Relaxed surfaces of Zr13N8Hg6 (P-3m1)

Miller indices refer to the conventional cell with roughly a = 3.3 Å, c = 45.5 Å. A slab's termination, or an adsorbate's site, needn't be the most stable one. Unless it was free, the lattice is the bulk crystal's, which may come from another functional.

A (0001) slab (6 Hg, 8 N and 13 Zr atoms), relaxed in PBEsol:
27
Lattice="3.2944 0 0 -1.6472 2.8531 0 0 0 58.2672" pbc="T T F"
Hg 1.647 0.951 7.467
Zr 0 0 9.786
N 0 1.902 10.996
Zr 1.647 0.951 12.2
Hg 0 0 14.586
Zr 0 1.902 16.972
N 1.647 0.951 18.112
Zr 0 0 19.438
N 0 1.902 20.767
Zr 1.647 0.951 21.904
Hg 0 0 24.287
Zr 0 1.902 26.668
N 1.647 0.951 27.805
Zr 0 0 29.134
N 0 1.902 30.462
Zr 1.647 0.951 31.599
Hg 0 0 33.98
Zr 0 1.902 36.363
N 1.647 0.951 37.5
Zr 0 0 38.829
N 0 1.902 40.155
Zr 1.647 0.951 41.295
Hg 0 0 43.681
Zr 0 1.902 46.067
N 1.647 0.951 47.271
Zr 0 0 48.481
Hg 0 1.902 50.8
